Relaxed crystal structures

Ho3RuC4 (Immm), relaxed in r2SCAN:
{"group": "Immm", "cell": {"a": 3.627, "b": 4.591, "c": 13.035}, "sites": [["Ho", "2a", 0, 0, 0], ["Ho", "4j", 0.5, 0, 0.3139], ["Ru", "2c", 0.5, 0.5, 0], ["C", "8l", 0, 0.344, 0.3735]]}

Ho3RuC4 (C2/m), relaxed in r2SCAN:
{"group": "C2/m", "cell": {"a": 13.542, "b": 4.595, "c": 7.245, "beta": 105.53}, "sites": [["Ho", "2a", 0, 0, 0], ["Ho", "2c", 0, 0, 0.5], ["Ho", "4i", 0.3147, 0, 0.4077], ["Ho", "4i", 0.313, 0, 0.9063], ["Ru", "4i", 0.5002, 0, 0.2399], ["C", "8j", 0.3738, 0.344, 0.1864], ["C", "8j", 0.373, 0.3443, 0.6871]]}

Ti3TaGe2C2 (P3m1), relaxed in r2SCAN:
{"group": "P3m1", "cell": {"a": 3.1, "c": 12.947}, "sites": [["Ti", "1a", 0, 0, 0], ["Ti", "1a", 0, 0, 0.318], ["Ti", "1b", "1/3", "2/3", 0.4956], ["Ta", "1b", "1/3", "2/3", 0.8151], ["Ge", "1a", 0, 0, 0.653], ["Ge", "1b", "1/3", "2/3", 0.1589], ["C", "1c", "2/3", "1/3", 0.4065], ["C", "1c", "2/3", "1/3", 0.9119]]}
